Relaxed structures from a DFT study of a regular Ga-O bond near the interface of amorphous Al2O3 on amorphous In3GaZn2O8

They can include metastable forms and reference structures, such as a clean host or a free molecule. Learned potentials proposed many of the starting structures, and made any amorphous part.

A reaction's end (Al52Ga10H2In30O158Zn20), relaxed in r2SCAN:
272
Lattice="11 0 0 0 11 0 0 0 26.1985" pbc="T T T"
O 7.543 9.478 0.243
O 0.338 10.071 0.207
In 8.243 3.522 0.398
In 2.558 3.748 0.644
O 5.546 7.167 0.628
Zn 6.942 0.241 0.813
Zn 3.602 0.339 0.774
O 9.226 5.186 1.014
Ga 5.734 5.276 1.05
In 3.469 7.457 1.103
In 9.398 9.11 1.082
O 5.978 3.194 1.151
O 1.317 7.735 1.158
O 3.856 5.221 1.418
In 0.092 6.031 1.421
Zn 0.049 2.421 1.625
O 9.181 2.241 1.71
O 3.275 9.675 1.738
O 3.295 2.037 1.911
Zn 1.34 9.719 1.958
O 1.04 3.98 2.268
O 5.853 0.112 2.428
O 9.449 7.494 2.411
O 0.866 0.792 2.563
O 8.855 10.522 2.571
Zn 8.461 5.731 2.722
In 5.336 2.122 2.792
O 6.527 5.636 2.759
O 3.934 7.265 3.167
Zn 4.129 5.19 3.422
Ga 10.328 0.094 3.51
Ga 2.343 1.543 3.471
Zn 8.87 2.731 3.535
O 0.573 6.512 3.616
O 0.248 9.441 3.633
In 4.284 9.456 3.572
O 7.163 1.969 3.941
O 9.443 4.506 4.018
Ga 10.197 7.736 4.123
In 7.267 10.701 4.15
O 4.715 3.526 4.201
O 6.155 8.924 4.21
O 3.55 0.372 4.274
In 0.651 4.436 4.316
Zn 2.314 7.124 4.298
O 10.045 1.505 4.604
In 6.42 6.889 4.579
O 2.66 5.29 4.825
O 1.774 2.581 4.883
O 8.546 7.131 5.014
O 2.948 8.722 5.227
Zn 1.182 9.496 5.378
In 6.314 2.884 5.627
O 8.849 10.163 5.571
O 6.855 5 5.686
O 10.852 8.099 5.902
Zn 4.312 0.503 6.047
O 6.343 0.488 5.984
In 8.965 4.99 6.067
In 3.141 3.895 6.2
O 0.118 4.847 6.308
O 5.15 6.928 6.27
In 9.164 1.044 6.474
Zn 1.177 1.593 6.516
O 4.516 2.378 6.61
O 8.13 2.952 6.746
In 8.884 8.41 6.848
O 1.172 10.662 6.866
Zn 0.393 6.569 7.069
In 3.888 8.259 7.129
Zn 5.863 5.481 7.322
O 10.612 2.013 7.497
O 4.295 10.304 7.613
O 2.125 2.834 7.735
O 9.367 6.426 7.659
O 1.788 7.758 7.872
O 7.162 8.729 7.977
In 6.433 10.754 7.999
O 4.17 4.719 8.075
Ga 0.932 9.467 8.215
O 8.363 0.544 8.379
In 4.001 2.542 8.697
In 7.787 2.772 8.849
O 10.177 9.149 8.791
O 5.952 1.711 8.914
O 6.828 4.824 8.919
In 0.375 3.031 9.09
O 4.37 8.029 9.242
Zn 8.639 5.599 9.256
O 9.444 3.856 9.709
Zn 2.282 7.501 9.82
O 1.816 9.649 9.837
In 6.563 8.155 9.906
In 3.955 10.113 9.872
O 3.251 1.082 9.999
In 4.817 5.208 10.052
In 9.263 0.069 10.175
O 6.079 10.198 10.184
Ga 10.157 8.048 10.341
O 10.847 1.346 10.36
O 1.818 3.764 10.383
O 8.503 7.197 10.415
Zn 1.481 0.432 10.641
O 0.531 6.904 10.624
O 4.62 3.252 10.714
Zn 5.964 1.653 10.916
O 7.962 1.675 10.864
O 3.203 6.312 11.064
O 6.015 6.495 11.159
Ga 2.972 2.763 11.54
O 9.853 9.512 11.52
In 9.235 2.95 11.858
In 1.423 5.317 11.862
O 3.731 9.543 12.008
Zn 7.87 6.378 12.15
O 2.06 1.304 12.29
In 4.488 7.482 12.301
O 10.84 4.007 12.445
O 7.953 4.524 12.615
O 5.374 1.226 12.68
O 6.245 8.575 12.689
O 2.894 4.076 12.842
Zn 5.534 10.347 12.78
O 9.997 1.388 13.288
Ga 9.915 8.954 13.299
O 8.693 7.557 13.502
Ga 0.813 1.43 13.596
In 2.44 9.461 13.635
O 0.615 8.357 13.717
H 3.427 1.443 14.012
O 0.919 5.65 14.043
O 3.391 7.534 14.002
Ga 5.911 2.016 14.232
Al 10.958 4.213 14.176
O 5.675 3.864 14.259
Al 7.513 4.2 14.294
Zn 3.841 4.45 14.372
O 7.716 2.406 14.483
In 7.131 8.524 14.587
O 1.257 10.923 14.563
O 0.923 2.86 14.746
O 6.349 10.479 14.689
H 3.416 1.475 14.755
O 9.392 9.909 14.819
Al 0.745 7.087 14.954
O 9.45 4.483 15.071
In 9.154 1.067 15.22
O 7.271 5.691 15.361
O 3.051 9.396 15.71
Al 3.632 7.644 15.847
O 4.04 5.77 15.889
O 10.202 7.255 15.862
O 5.611 7.688 15.937
O 5.324 1.595 16.002
Al 8.959 5.977 15.961
O 1.917 6.901 16.228
Al 6.174 0.063 16.324
O 3.012 3.525 16.294
Al 9.753 8.959 16.315
Al 1.796 10.522 16.256
Al 5.756 5.862 16.392
Al 1.225 2.642 16.514
O 8.069 8.454 16.626
O 10.389 2.059 16.706
Al 2.372 5.2 16.685
O 7.864 0.371 16.816
O 2.06 1.136 16.868
O 0.271 9.726 16.942
Al 4.549 2.885 16.98
O 0.643 4.329 17.024
O 5.722 4.206 17.243
Al 9.77 3.599 17.368
O 5.492 9.848 17.403
O 8.881 5.184 17.548
Al 6.524 8.278 17.494
O 8.03 2.9 17.812
O 3.847 7.762 17.862
O 6.606 6.428 17.969
Al 7.258 4.472 18.118
O 2.58 10.266 18.226
Al 7.913 1.247 18.348
Al 4.076 9.415 18.348
O 2.538 5.316 18.442
O 4.187 2.052 18.47
Al 2.531 1.142 18.713
Al 0.823 9.639 18.679
O 1.419 2.591 18.785
Al 2.692 6.977 18.943
Al 1.092 4.392 19.073
O 6.456 0.635 19.163
O 10.19 3.518 19.171
O 1.312 8.019 19.165
O 6.811 8.573 19.251
O 10.136 9.12 19.282
O 9.313 0.915 19.382
O 0.028 5.78 19.447
Al 10.873 1.877 19.528
O 0.775 0.232 19.556
Al 7.195 6.841 19.695
O 7.482 4.767 19.873
Al 9.419 5.063 19.946
Al 10.646 7.464 19.912
Al 5.057 1.579 19.974
O 8.906 6.836 20.037
O 4.512 9.393 20.142
Al 6.359 10.03 20.286
Al 9.458 10.381 20.271
O 3.325 0.912 20.412
O 3.408 6.811 20.546
O 1.82 4.335 20.894
O 5.91 6.428 20.872
O 5.893 2.87 20.969
O 7.948 10.243 21.076
O 0.422 1.931 21.27
Al 6.115 4.672 21.317
Al 4.801 7.801 21.296
O 5.547 0.401 21.387
Al 0.935 0.218 21.463
O 2.054 9.847 21.548
Al 3.77 10.513 21.485
O 9.815 4.659 21.629
Al 2.919 5.524 21.638
O 0.123 7.458 21.628
O 10.391 10.433 21.744
O 6.139 8.819 21.976
Al 1.352 3.122 22.087
O 4.339 4.605 22.206
Al 6.483 1.712 22.302
Al 1.674 8.177 22.392
Al 0.083 5.779 22.524
O 3.598 8.29 22.588
O 8.147 2.304 22.689
Al 7.529 9.597 22.661
O 7.158 4.872 22.829
O 1.861 6.324 22.803
O 2.742 2.435 23.005
Al 8.794 4.104 22.971
O 0.615 4.066 23.334
O 3.958 10.931 23.298
O 0.994 0.44 23.437
Al 10.422 10.014 23.437
Al 4.119 3.426 23.514
O 8.949 8.915 23.477
O 7.005 0.1 23.575
O 5.563 2.41 23.688
O 9.792 5.902 23.773
Al 2.629 0.881 23.884
O 0.717 8.822 23.864
O 4.964 6.435 24.096
Al 6.516 5.768 24.238
Al 4.105 7.907 24.215
Al 8.511 1.504 24.26
Al 9.209 7.391 24.423
Al 5.385 10.803 24.354
O 9.807 0.331 24.575
O 9.316 3.368 24.6
O 7.514 7.122 24.846
O 5.346 9.1 24.824
Al 0.045 3.859 24.966
O 3.982 3.398 25.299
Al 0.51 0.614 25.364
O 2.78 8.046 25.35
O 2.33 0.629 25.561
Al 5.66 2.591 25.593
O 6.566 4.61 25.578
Al 0.987 8.413 25.626
O 7.436 1.789 25.656
O 5.164 0.768 25.831
O 10.23 7.774 25.804
Al 6.512 8.217 25.833
O 0.436 2.339 25.862
O 0.997 4.961 25.969

A reaction's end (Al52Ga10H2In30O158Zn20), relaxed in r2SCAN:
272
Lattice="11 0 0 0 11 0 0 0 26.1985" pbc="T T T"
O 7.542 9.478 0.244
O 0.337 10.071 0.208
In 8.242 3.522 0.4
In 2.557 3.748 0.645
O 5.545 7.167 0.629
Zn 6.94 0.24 0.815
Zn 3.6 0.339 0.775
O 9.225 5.186 1.015
Ga 5.733 5.275 1.051
In 3.468 7.457 1.105
In 9.396 9.109 1.083
O 5.976 3.194 1.152
O 1.316 7.734 1.159
O 3.855 5.221 1.419
In 0.091 6.03 1.422
Zn 0.048 2.421 1.626
O 9.18 2.241 1.712
O 3.274 9.675 1.74
O 3.293 2.037 1.912
Zn 1.338 9.718 1.959
O 1.039 3.98 2.269
O 5.852 0.112 2.429
O 9.447 7.494 2.412
O 0.864 0.792 2.564
O 8.854 10.521 2.572
Zn 8.459 5.73 2.723
In 5.334 2.121 2.794
O 6.526 5.635 2.76
O 3.932 7.264 3.169
Zn 4.127 5.19 3.423
Ga 10.326 0.094 3.51
Ga 2.341 1.543 3.472
Zn 8.869 2.731 3.536
O 0.572 6.512 3.618
O 0.246 9.441 3.635
In 4.282 9.455 3.574
O 7.162 1.968 3.942
O 9.441 4.506 4.019
Ga 10.196 7.736 4.125
O 4.713 3.526 4.202
O 6.154 8.923 4.21
In 7.266 10.701 4.151
O 3.549 0.372 4.275
In 0.649 4.436 4.317
Zn 2.313 7.123 4.3
O 10.043 1.504 4.606
In 6.419 6.889 4.581
O 2.659 5.289 4.827
O 1.772 2.58 4.885
O 8.544 7.131 5.015
O 2.946 8.721 5.228
Zn 1.181 9.495 5.38
In 6.313 2.883 5.628
O 8.847 10.162 5.572
O 6.853 4.999 5.687
O 10.851 8.099 5.904
Zn 4.31 0.503 6.048
O 6.342 0.488 5.984
In 8.963 4.991 6.069
In 3.14 3.895 6.202
O 0.116 4.846 6.31
O 5.15 6.928 6.272
In 9.162 1.043 6.475
Zn 1.177 1.592 6.518
O 4.514 2.378 6.611
O 8.129 2.952 6.747
In 8.882 8.41 6.851
O 1.175 10.661 6.868
Zn 0.391 6.569 7.071
In 3.886 8.259 7.132
Zn 5.862 5.481 7.323
O 10.612 2.008 7.5
O 4.294 10.304 7.614
O 2.123 2.835 7.736
O 9.366 6.426 7.66
O 1.787 7.757 7.874
O 7.161 8.73 7.981
In 6.431 10.754 8
O 4.169 4.719 8.077
Ga 0.931 9.466 8.217
O 8.361 0.544 8.379
In 3.999 2.542 8.698
O 10.176 9.15 8.793
O 5.95 1.711 8.914
In 7.786 2.771 8.85
O 6.827 4.824 8.92
In 0.374 3.031 9.091
O 4.368 8.03 9.245
Zn 8.637 5.599 9.257
O 9.443 3.856 9.71
Zn 2.281 7.5 9.821
O 1.814 9.648 9.839
In 6.562 8.157 9.911
In 3.953 10.113 9.873
O 3.249 1.082 10
In 4.817 5.207 10.053
In 9.262 0.068 10.175
O 6.077 10.2 10.186
Ga 10.156 8.048 10.343
O 10.844 1.347 10.363
O 1.817 3.762 10.385
O 8.502 7.197 10.417
Zn 1.479 0.432 10.642
O 0.529 6.904 10.625
O 4.619 3.251 10.716
Zn 5.963 1.651 10.917
O 7.961 1.674 10.865
O 3.202 6.311 11.065
O 6.014 6.494 11.161
Ga 2.971 2.762 11.542
O 9.851 9.511 11.521
In 9.235 2.948 11.859
In 1.422 5.316 11.863
O 3.73 9.542 12.01
Zn 7.87 6.376 12.151
O 2.06 1.302 12.291
In 4.487 7.481 12.302
O 10.838 4.007 12.447
O 7.954 4.522 12.617
O 5.372 1.226 12.68
O 6.244 8.575 12.687
O 2.893 4.075 12.844
Zn 5.532 10.347 12.78
O 9.996 1.387 13.289
Ga 9.914 8.953 13.3
O 8.692 7.556 13.503
Ga 0.812 1.429 13.597
In 2.439 9.461 13.636
O 0.614 8.357 13.718
H 3.426 1.435 14.016
O 0.917 5.649 14.044
O 3.39 7.534 14.003
Ga 5.91 2.016 14.232
Al 10.957 4.213 14.177
O 5.674 3.864 14.261
Al 7.513 4.199 14.296
Zn 3.841 4.45 14.373
O 7.715 2.405 14.484
In 7.129 8.522 14.586
O 1.254 10.921 14.565
O 0.922 2.859 14.747
O 6.347 10.477 14.689
H 3.415 1.459 14.76
O 9.39 9.908 14.82
Al 0.744 7.086 14.955
O 9.449 4.481 15.074
In 9.154 1.065 15.22
O 7.27 5.691 15.362
O 3.05 9.395 15.711
Al 3.631 7.643 15.847
O 4.039 5.769 15.89
O 10.202 7.254 15.863
O 5.61 7.687 15.937
O 5.323 1.594 16.002
Al 8.958 5.977 15.963
O 1.916 6.9 16.228
Al 6.173 0.062 16.324
O 3.011 3.524 16.295
Al 9.752 8.958 16.316
Al 1.794 10.521 16.257
Al 5.755 5.861 16.393
Al 1.224 2.641 16.515
O 8.069 8.451 16.627
O 10.389 2.058 16.707
Al 2.371 5.2 16.686
O 7.863 0.369 16.816
O 2.059 1.135 16.868
O 0.27 9.725 16.943
Al 4.548 2.884 16.98
O 0.641 4.328 17.025
O 5.721 4.205 17.244
Al 9.769 3.599 17.368
O 5.491 9.847 17.403
O 8.88 5.184 17.55
Al 6.523 8.277 17.495
O 8.029 2.899 17.812
O 3.846 7.761 17.862
O 6.604 6.427 17.97
Al 7.256 4.471 18.119
O 2.579 10.265 18.226
Al 7.912 1.246 18.349
Al 4.075 9.414 18.349
O 2.537 5.316 18.443
O 4.186 2.051 18.47
Al 2.53 1.141 18.713
Al 0.821 9.638 18.68
O 1.418 2.589 18.786
Al 2.691 6.977 18.943
Al 1.091 4.391 19.073
O 6.455 0.635 19.163
O 10.189 3.517 19.171
O 1.311 8.018 19.166
O 6.81 8.572 19.251
O 10.135 9.119 19.283
O 9.312 0.914 19.382
O 0.027 5.779 19.448
Al 10.871 1.876 19.529
O 0.773 0.231 19.557
Al 7.193 6.84 19.695
O 7.48 4.766 19.874
Al 9.418 5.062 19.946
Al 10.644 7.463 19.912
Al 5.056 1.578 19.975
O 8.905 6.835 20.037
O 4.511 9.392 20.142
Al 6.358 10.029 20.287
Al 9.457 10.38 20.271
O 3.325 0.912 20.413
O 3.407 6.811 20.547
O 1.819 4.333 20.895
O 5.909 6.427 20.873
O 5.892 2.869 20.97
O 7.947 10.243 21.076
O 0.421 1.93 21.27
Al 6.114 4.671 21.318
Al 4.8 7.8 21.297
O 5.546 0.4 21.388
Al 0.933 0.217 21.464
O 2.053 9.846 21.549
Al 3.769 10.512 21.486
O 9.814 4.658 21.63
Al 2.918 5.523 21.638
O 0.122 7.457 21.629
O 10.39 10.432 21.745
O 6.138 8.818 21.977
Al 1.351 3.121 22.088
O 4.338 4.604 22.206
Al 6.482 1.711 22.304
Al 1.673 8.177 22.392
Al 0.082 5.778 22.525
O 3.596 8.288 22.589
O 8.146 2.303 22.69
Al 7.527 9.596 22.662
O 7.157 4.872 22.83
O 1.859 6.323 22.803
O 2.741 2.434 23.006
Al 8.793 4.103 22.972
O 0.614 4.065 23.335
O 3.956 10.93 23.299
O 0.993 0.44 23.438
Al 10.421 10.013 23.438
Al 4.117 3.426 23.515
O 8.947 8.914 23.478
O 7.003 0.1 23.576
O 5.561 2.409 23.689
O 9.79 5.901 23.773
Al 2.628 0.88 23.884
O 0.715 8.822 23.865
O 4.963 6.434 24.097
Al 6.515 5.767 24.239
Al 4.103 7.906 24.216
Al 8.511 1.505 24.261
Al 9.208 7.391 24.424
Al 5.384 10.802 24.355
O 9.806 0.33 24.576
O 9.315 3.368 24.601
O 7.513 7.121 24.847
O 5.344 9.099 24.824
Al 0.044 3.858 24.967
O 3.981 3.397 25.3
Al 0.509 0.613 25.365
O 2.778 8.045 25.351
O 2.329 0.628 25.562
Al 5.659 2.59 25.594
O 6.565 4.61 25.579
Al 0.985 8.412 25.627
O 7.434 1.789 25.657
O 5.163 0.768 25.832
O 10.228 7.774 25.805
Al 6.51 8.216 25.834
O 0.435 2.339 25.863
O 0.996 4.961 25.97

A reaction's end (Al52Ga10H2In30O158Zn20), relaxed in r2SCAN:
272
Lattice="11 0 0 0 11 0 0 0 26.1985" pbc="T T T"
O 0.333 10.062 0.213
O 7.537 9.475 0.253
In 8.221 3.526 0.418
O 5.535 7.158 0.622
In 2.55 3.74 0.654
Zn 6.949 0.242 0.821
Zn 3.599 0.337 0.793
O 9.227 5.185 1.007
Ga 5.723 5.272 1.054
In 3.463 7.452 1.103
In 9.397 9.111 1.078
O 5.973 3.194 1.159
O 1.316 7.731 1.163
O 3.848 5.216 1.42
In 0.09 6.028 1.429
Zn 0.041 2.419 1.633
O 9.175 2.241 1.709
O 3.277 9.665 1.738
O 3.293 2.039 1.919
Zn 1.343 9.72 1.957
O 1.04 3.968 2.277
O 5.845 0.114 2.428
O 9.449 7.496 2.404
O 8.853 10.536 2.547
O 0.862 0.785 2.554
Zn 8.463 5.737 2.715
In 5.328 2.124 2.802
O 6.533 5.633 2.751
O 3.939 7.256 3.163
Zn 4.121 5.191 3.422
Ga 10.32 0.091 3.505
Ga 2.329 1.543 3.469
Zn 8.87 2.748 3.529
O 0.572 6.505 3.611
O 0.243 9.44 3.621
In 4.288 9.451 3.569
O 7.168 1.984 3.924
O 9.453 4.518 4.008
Ga 10.205 7.736 4.11
In 7.266 10.699 4.115
O 4.717 3.537 4.206
O 6.163 8.912 4.192
O 3.53 0.362 4.259
In 0.655 4.426 4.324
Zn 2.312 7.12 4.283
O 10.07 1.526 4.579
In 6.419 6.88 4.567
O 2.651 5.29 4.825
O 1.781 2.578 4.89
O 8.552 7.128 4.997
O 2.947 8.714 5.205
Zn 1.19 9.5 5.357
O 8.871 10.171 5.509
In 6.323 2.875 5.625
O 6.866 4.995 5.681
O 6.315 0.483 5.908
O 10.867 8.101 5.888
Zn 4.279 0.51 6.03
In 8.97 5.013 6.052
In 3.168 3.909 6.198
O 5.128 6.894 6.237
O 0.117 4.835 6.317
In 9.201 1.05 6.434
Zn 1.21 1.589 6.53
O 4.517 2.376 6.598
O 8.172 2.952 6.705
In 8.901 8.422 6.807
O 1.225 10.655 6.85
Zn 0.401 6.568 7.064
In 3.892 8.244 7.099
Zn 5.88 5.486 7.319
O 10.644 1.922 7.555
O 9.389 6.455 7.639
O 4.303 10.282 7.565
O 2.145 2.855 7.726
O 1.801 7.757 7.861
O 7.151 8.682 7.89
In 6.446 10.717 7.882
O 4.2 4.723 8.074
Ga 0.974 9.475 8.208
O 8.373 0.469 8.278
In 4.029 2.551 8.703
O 6.005 1.724 8.775
In 7.837 2.807 8.799
O 10.209 9.19 8.79
O 6.872 4.838 8.902
In 0.426 3.057 9.071
Zn 8.677 5.63 9.243
O 4.389 8.03 9.213
O 9.507 3.896 9.652
Zn 2.302 7.504 9.805
In 6.581 8.147 9.836
O 1.829 9.642 9.846
In 3.968 10.091 9.844
O 3.277 1.043 9.931
In 9.402 0.069 10.021
In 4.84 5.196 10.068
O 6.104 10.205 10.063
O 10.924 1.381 10.382
O 1.857 3.813 10.36
O 8.525 7.239 10.386
Ga 10.181 8.085 10.351
Zn 6.132 1.301 10.649
O 0.54 6.92 10.601
Zn 1.554 0.456 10.669
O 8.1 1.662 10.706
O 4.616 3.247 10.698
O 3.225 6.342 11.061
O 6.041 6.524 11.126
O 9.891 9.555 11.507
Ga 2.986 2.838 11.557
In 9.304 2.946 11.769
In 1.417 5.358 11.838
O 3.748 9.563 12.021
Zn 7.889 6.413 12.12
O 2.113 1.366 12.313
In 4.509 7.499 12.296
O 5.656 1.141 12.405
O 10.925 3.945 12.403
O 8.081 4.549 12.544
O 6.251 8.579 12.708
O 2.882 4.154 12.852
Zn 5.518 10.348 12.882
O 9.986 1.475 13.339
Ga 9.897 9.013 13.292
O 8.695 7.598 13.484
Ga 0.831 1.484 13.605
In 2.456 9.472 13.655
Ga 5.723 2.335 13.763
O 0.601 8.429 13.758
O 5.725 4.192 13.908
O 0.827 5.709 13.981
O 3.411 7.527 14.013
Al 10.947 4.222 14.126
Al 7.555 4.277 14.218
H 4.239 1.972 14.275
Zn 3.886 4.667 14.292
O 7.479 2.471 14.495
In 7.116 8.507 14.61
O 1.34 10.995 14.573
O 0.941 2.916 14.759
O 9.355 9.963 14.816
O 6.221 10.424 14.76
Al 0.705 7.113 14.946
O 9.419 4.497 14.987
In 9.008 1.153 15.189
O 7.279 5.721 15.368
H 4.592 1.477 15.467
O 3.024 9.386 15.743
O 4.026 5.756 15.918
O 10.167 7.274 15.867
Al 3.612 7.638 15.871
Al 8.971 5.951 15.955
O 5.592 7.676 15.971
O 1.888 6.873 16.204
Al 9.728 8.994 16.303
Al 1.784 10.543 16.28
Al 6.129 0.019 16.381
O 5.062 1.462 16.352
O 2.95 3.525 16.397
Al 5.757 5.868 16.395
Al 1.188 2.648 16.519
O 8.045 8.511 16.648
O 10.33 2.076 16.668
Al 2.325 5.193 16.715
O 7.795 0.415 16.824
O 2.006 1.146 16.943
O 0.254 9.733 16.951
O 0.59 4.317 17.08
Al 4.433 2.958 17.179
O 5.707 4.195 17.231
Al 9.745 3.569 17.432
O 8.865 5.155 17.53
Al 6.519 8.265 17.527
O 5.476 9.802 17.466
O 7.994 2.89 17.856
O 3.8 7.743 17.881
O 6.602 6.41 17.986
Al 7.242 4.472 18.127
O 2.56 10.264 18.265
Al 7.857 1.243 18.387
Al 4.043 9.39 18.384
O 2.505 5.313 18.471
O 4.082 2.179 18.68
Al 0.796 9.63 18.694
Al 2.465 1.138 18.8
O 1.357 2.584 18.869
Al 2.665 6.966 18.982
Al 1.066 4.382 19.107
O 6.39 0.631 19.19
O 10.13 3.499 19.224
O 1.282 8.005 19.179
O 6.801 8.548 19.287
O 10.115 9.108 19.308
O 9.274 0.898 19.401
O 10.996 5.761 19.473
O 0.742 0.225 19.587
Al 10.823 1.87 19.594
Al 7.177 6.82 19.724
O 7.461 4.755 19.889
Al 10.621 7.449 19.933
Al 9.394 5.048 19.992
Al 5.003 1.56 20.073
O 8.885 6.818 20.069
O 4.491 9.357 20.172
Al 6.329 10.011 20.313
Al 9.434 10.367 20.296
O 3.267 0.849 20.499
O 3.388 6.797 20.58
O 1.792 4.333 20.932
O 5.887 6.398 20.89
O 5.891 2.841 21.028
O 7.92 10.241 21.095
O 0.385 1.914 21.325
Al 6.1 4.645 21.344
Al 4.795 7.775 21.32
O 5.522 0.369 21.432
Al 0.922 0.201 21.49
Al 3.728 10.429 21.545
O 0.104 7.427 21.649
O 2 9.798 21.565
O 9.802 4.642 21.665
Al 2.905 5.509 21.673
O 10.365 10.431 21.77
O 6.135 8.789 21.998
Al 1.334 3.109 22.116
O 4.324 4.583 22.226
Al 6.485 1.673 22.345
Al 1.645 8.159 22.412
Al 0.075 5.761 22.553
O 3.593 8.322 22.593
O 8.143 2.292 22.718
Al 7.514 9.585 22.682
O 7.146 4.863 22.847
O 1.857 6.324 22.837
O 2.726 2.424 23.03
Al 8.777 4.092 23
O 3.931 10.908 23.339
O 0.61 4.064 23.362
O 0.987 0.417 23.462
Al 4.11 3.404 23.532
O 8.936 8.908 23.498
Al 10.408 10.008 23.461
O 6.988 0.09 23.591
O 5.55 2.385 23.715
O 9.783 5.886 23.802
Al 2.616 0.875 23.911
O 0.694 8.806 23.88
O 4.955 6.447 24.069
Al 6.501 5.77 24.245
Al 4.098 7.918 24.221
Al 8.526 1.519 24.293
Al 9.201 7.382 24.439
Al 5.372 10.801 24.376
O 9.8 0.326 24.602
O 9.307 3.359 24.623
O 5.34 9.098 24.84
O 7.504 7.117 24.857
Al 0.032 3.865 24.991
O 3.975 3.392 25.313
Al 0.502 0.611 25.386
O 2.772 8.045 25.352
O 2.319 0.636 25.59
Al 5.649 2.581 25.609
O 6.55 4.611 25.582
Al 0.979 8.403 25.636
O 7.428 1.785 25.673
O 10.224 7.764 25.816
Al 6.507 8.215 25.844
O 5.157 0.764 25.853
O 0.428 2.34 25.872
O 0.996 4.964 25.983
